Relaxed point defects in Bi5Li3I12 (R3)

Each is one defect in a periodic cell, named by the atoms that it adds and removes. Nearby atoms may have rearranged, and its site needn't be the most stable one. Unless it was free, the lattice is the bulk crystal's, which may come from another functional.

One interstitial H atom (Bi15HI36Li9, charge +1), loosely relaxed in r2SCAN:
61
Lattice="0 0 10.9163 8.1592 14.1321 0 -8.1592 14.1321 0" pbc="T T T"
Bi -0.009 0.05 0.073
I 1.085 4.021 0.072
I 5.124 17.31 0.14
I -1.271 24.155 0.097
I -1.935 7.681 0.185
I 2.434 8.613 0.211
I -0.555 11.944 0.208
I 3.941 13.151 0.242
I -3.827 15.268 0.237
I 0.464 16.508 0.323
I -2.39 19.678 0.277
I 1.75 20.567 0.391
Li -2.153 17.052 1.647
Li 2.754 17.939 1.582
Li -0.788 21.77 1.605
Bi 0.588 25.863 1.73
Bi 5.733 14.907 1.798
Bi -6.318 15.876 1.811
Bi -0.02 9.409 2.085
I 2.955 15.953 3.732
I -4.02 17.805 3.735
I 0.292 6.956 3.842
I -2.298 10.345 3.844
I 6.293 12.343 3.834
I -5.615 13.35 3.803
I -1.192 14.679 3.812
Bi 0.008 18.874 3.774
I 4.202 19.962 3.771
I -2.993 22.022 3.777
I 1.912 10.889 3.88
I 1.11 23.022 3.85
I -0.508 2.418 4.069
Li -2.321 7.722 5.03
Li 2.607 8.22 4.982
Li -0.368 12.292 5.086
Bi 0.569 16.414 5.463
Bi -2.396 19.604 5.476
Bi 1.857 20.512 5.546
H 0.76 24.33 5.552
Bi -8.088 14.026 5.717
I 0.68 25.321 7.052
I 2.854 6.422 7.24
I -3.997 8.398 7.279
Bi 0.003 9.392 7.317
I 1.202 13.395 7.262
I -2.923 12.614 7.356
I -1.286 5.122 7.451
I 4.308 10.376 7.488
I -6.249 15.539 7.595
I -1.872 17.136 7.566
I 2.484 18.163 7.581
I -0.585 21.394 7.558
I 5.984 14.59 7.662
Li -0.537 2.838 8.852
Bi 0.509 6.923 9.02
Bi -2.371 10.188 9.031
Bi 1.853 11.08 9.027
Li -4.784 13.557 9.101
Li 5.628 12.062 9.185
Bi -0.027 18.911 9.512
I -5.308 11.269 10.748

One interstitial H atom (Bi15HI36Li9, charge -1), loosely relaxed in r2SCAN:
61
Lattice="0 0 10.9163 8.1592 14.1321 0 -8.1592 14.1321 0" pbc="T T T"
I -3.814 15.384 0.046
I 4.049 13.038 0.057
I -1.941 7.682 0.171
I 2.409 8.67 0.185
I -0.669 11.962 0.199
I 0.39 16.397 0.318
I 5.006 17.251 0.286
I -2.293 19.697 0.324
I 1.897 20.349 0.311
I -1.275 23.885 0.308
Bi -6.442 15.921 1.641
Li -2.236 17.047 1.58
Li 2.685 17.74 1.626
Li -0.413 21.663 1.619
Bi 0.567 25.814 1.651
Bi 5.779 14.838 1.839
Bi -0.05 9.442 2.116
I -5.484 13.541 3.367
I -0.497 2.418 3.73
I 2.846 15.779 3.75
I -4.081 17.84 3.686
Bi -0.03 18.827 3.738
I 1.175 22.834 3.737
I 0.468 7.051 3.847
I 1.797 11.083 3.832
I 6.425 12.162 3.781
I -1.329 14.633 3.817
I 4.248 19.778 3.83
I -3.016 22.043 3.837
I -2.358 10.214 3.882
Li -2.214 7.438 5.203
Li 2.807 8.595 5.244
Li -0.589 12.318 5.223
Bi 0.488 16.368 5.449
Bi -2.43 19.595 5.439
Bi 1.841 20.491 5.458
Bi -7.69 13.459 5.897
H -6.292 12.24 6.014
I -1.253 5.322 7.249
I 2.901 6.478 7.289
I -4.096 8.396 7.263
Bi -0.037 9.457 7.264
I 4.063 10.493 7.307
I -2.947 12.589 7.299
I 1.11 13.502 7.331
I 5.807 15.35 7.345
I -6.104 15.429 7.528
I -1.948 17.104 7.55
I 2.417 18.004 7.563
I -0.552 21.322 7.56
I -0.447 25.789 8.036
Li -0.321 2.793 8.32
Li 5.262 12.969 8.429
Bi 0.497 7.003 8.973
Bi -2.424 10.162 8.99
Bi 1.748 11.13 9.04
Li -4.801 13.486 9.132
Bi -0.009 18.809 9.46
I 0.927 3.983 10.595
I -5.286 11.177 10.656
Bi 8.053 14.134 10.857

One interstitial H atom (Bi15HI36Li9, atomic moments summing to 0.7 μB), loosely relaxed in r2SCAN:
61
Lattice="0 0 10.9163 8.1592 14.1321 0 -8.1592 14.1321 0" pbc="T T T"
I -3.672 15.268 0.097
I -1.924 7.644 0.186
I 2.436 8.644 0.196
I -0.627 11.919 0.176
I 4.95 17.204 0.178
I 0.443 16.406 0.3
I 1.905 20.387 0.308
I -2.272 19.681 0.352
I -1.308 23.894 0.385
Li -2.133 17.02 1.629
Li 2.686 17.782 1.626
Li -0.374 21.655 1.645
Bi 5.614 14.793 1.726
Bi -6.212 15.973 1.674
Bi 0.55 25.774 1.709
Bi -0.033 9.412 2.116
I -0.475 2.361 3.529
I -5.536 13.535 3.526
I -4.12 17.817 3.637
I 2.883 15.803 3.72
Bi -0.018 18.82 3.747
I 1.816 11.051 3.832
I -1.298 14.663 3.841
I 4.245 19.805 3.814
I -2.998 22.023 3.845
I 1.184 22.863 3.761
I 0.465 7.026 3.867
I -2.335 10.208 3.873
I 6.388 12.198 3.86
Li -2.232 7.462 5.191
Li 2.776 8.524 5.212
Li -0.521 12.305 5.18
Bi 0.524 16.383 5.479
Bi -2.411 19.601 5.451
Bi 1.852 20.503 5.456
Bi -7.791 13.573 5.846
H -6.713 12.059 6.028
I 5.771 15.524 7.157
I -1.253 5.287 7.308
I 2.91 6.446 7.286
I -4.095 8.367 7.28
Bi -0.053 9.385 7.264
I 4.117 10.486 7.278
I -2.914 12.534 7.298
I 1.166 13.465 7.329
I -6.037 15.396 7.504
I -1.902 17.09 7.547
I -0.618 21.326 7.523
I 2.438 18.056 7.565
Li -0.236 2.789 8.219
Li 4.936 13.209 8.218
I -0.563 26.293 8.453
Bi 0.521 6.969 8.999
Bi -2.412 10.114 9.009
Bi 1.766 11.054 9.016
Li -4.722 13.459 9.119
Bi 0.007 18.824 9.479
I 0.989 3.895 10.614
I -5.281 11.198 10.739
I 3.957 13.028 10.882
Bi 8.089 14.133 10.909
